Relaxed surfaces of GeNaY3S3 (I4132)

Miller indices refer to the conventional cell with roughly a = 11.4 Å. A slab's termination, or an adsorbate's site, needn't be the most stable one. Unless it was free, the lattice is the bulk crystal's, which may come from another functional.

A (100) slab (8 Ge, 8 Na, 24 S and 24 Y atoms), relaxed in r2SCAN:
64
Lattice="11.3787 0 0 0 11.3787 0 0 0 23.915" pbc="T T F"
Ge 7.121 7.126 7.571
S 1.384 7.207 7.617
Ge 4.257 9.943 7.571
S 9.995 9.861 7.617
S 1.471 1.307 7.748
S 7.061 1.431 7.695
Na 10.001 1.426 7.676
Na 1.378 4.264 7.676
S 4.317 4.258 7.695
S 9.908 4.383 7.748
Y 4.232 1.395 7.784
Y 7.147 4.294 7.784
Y 4.234 7.114 7.771
Y 7.145 9.954 7.771
Y 9.959 7.137 7.864
Y 1.42 9.931 7.864
Y 1.41 1.434 10.51
Y 7.125 1.425 10.522
Y 4.254 4.265 10.522
Y 9.969 4.255 10.51
Na 1.42 7.096 10.508
S 4.302 7.11 10.486
Y 7.103 7.114 10.491
Y 4.276 9.954 10.491
S 7.076 9.958 10.486
Na 9.959 9.972 10.508
Ge 4.271 1.418 10.555
S 9.951 1.46 10.59
S 1.428 4.229 10.59
Ge 7.108 4.271 10.555
S 9.912 7.084 10.578
S 1.467 9.984 10.578
S 7.117 1.46 13.325
S 4.261 4.229 13.325
S 7.156 7.084 13.337
S 4.223 9.984 13.337
Ge 1.418 1.418 13.36
Y 4.28 1.434 13.405
Y 9.943 1.425 13.393
Y 1.435 4.265 13.393
Y 7.099 4.255 13.405
Ge 9.96 4.271 13.36
S 1.387 7.11 13.429
Na 4.269 7.096 13.407
Y 9.965 7.114 13.424
Y 1.413 9.954 13.424
Na 7.109 9.972 13.407
S 9.992 9.958 13.429
Y 1.458 1.395 16.131
Y 9.921 4.294 16.131
Y 1.456 7.114 16.144
Y 7.109 7.137 16.051
Y 4.27 9.931 16.051
Y 9.923 9.954 16.144
S 4.218 1.307 16.167
Na 7.067 1.426 16.239
S 10.007 1.431 16.22
S 1.372 4.258 16.22
Na 4.311 4.264 16.239
S 7.16 4.383 16.167
Ge 9.947 7.126 16.344
S 4.305 7.207 16.298
Ge 1.432 9.943 16.344
S 7.073 9.861 16.298

A (310) slab (12 Ge, 12 Na, 36 S and 36 Y atoms), relaxed in r2SCAN:
96
Lattice="11.3787 0 0 -5.6894 17.9913 0 0 0 26.1091" pbc="T T F"
Na -1.422 16.492 7.643
S 1.514 16.464 7.629
S -4.346 16.447 7.66
Y 4.268 16.499 7.718
S 4.11 10.005 8.444
S 4.224 1.119 8.542
Ge 9.976 1.108 8.484
S -1.256 9.88 8.599
Na 7.024 9.942 8.557
Y 1.431 0.959 8.747
Y 7.071 0.966 8.664
Y 1.476 9.991 8.774
Ge 1.428 12.61 9.343
S 1.467 3.594 9.432
Ge 7.101 3.678 9.421
S 7.122 12.567 9.445
Y -1.413 12.439 9.518
Y 4.273 12.437 9.518
Y 9.988 3.64 9.631
Y 4.27 3.568 9.696
Y -4.264 15.272 10.148
Y 1.404 15.311 10.123
S -1.426 15.191 10.218
Ge 4.265 15.277 10.206
Na 1.467 6.171 10.51
S 4.307 6.151 10.513
S -1.471 6.256 10.483
Y 7.063 6.205 10.573
Na 4.27 8.91 11.093
S 7.15 0.034 11.21
Y 9.944 0.018 11.192
Y -1.431 8.943 11.188
S -4.309 17.946 11.246
Na -1.422 17.978 11.2
S 7.142 8.944 11.272
S 1.397 8.999 11.286
Y 1.423 11.736 12.143
S 4.267 11.721 12.12
Y 7.108 11.672 12.118
Na 1.421 2.714 12.193
Y 7.128 2.708 12.185
S 9.923 2.708 12.179
Ge -1.423 11.658 12.166
S 4.313 2.716 12.275
Ge -4.262 14.412 12.901
Y -1.413 14.4 12.947
S 1.414 14.4 12.86
Y 4.254 14.4 12.95
Y -1.413 5.391 13.163
S 1.414 5.39 13.249
Y 4.254 5.39 13.159
Ge 7.117 5.378 13.208
S 4.313 17.075 13.834
Ge -1.423 8.133 13.943
Y -4.25 17.082 13.924
S -1.455 17.082 13.93
Na 1.421 17.077 13.916
Y 1.423 8.054 13.966
S 4.267 8.069 13.99
Y 7.108 8.119 13.991
S 1.397 10.791 14.823
S 7.142 10.846 14.837
S 1.461 1.766 14.899
Y 4.254 1.781 14.917
S 7.07 1.844 14.863
Na 9.957 1.813 14.91
Y -1.431 10.847 14.921
Na 4.27 10.88 15.016
Y 7.063 13.586 15.537
S -1.471 13.534 15.626
Na 1.467 13.619 15.599
S 4.307 13.639 15.596
Ge 4.265 4.514 15.904
S -1.426 4.599 15.891
Y 1.404 4.48 15.986
Y 7.115 4.519 15.961
Y 4.27 16.223 16.414
Y -1.39 16.15 16.478
Y -1.413 7.351 16.591
Y 4.273 7.354 16.591
S 7.122 7.224 16.664
Ge -4.278 16.113 16.688
S 1.467 16.197 16.677
Ge 1.428 7.18 16.766
Y 1.476 9.799 17.335
Y 1.382 0.833 17.445
Y 7.12 0.84 17.362
S -1.256 9.911 17.51
Ge 4.287 0.691 17.625
S 9.913 0.68 17.567
Na 7.024 9.849 17.552
S 4.11 9.786 17.665
Y 4.268 3.291 18.391
S 7.032 3.344 18.449
S 1.514 3.327 18.48
Na 9.957 3.298 18.466
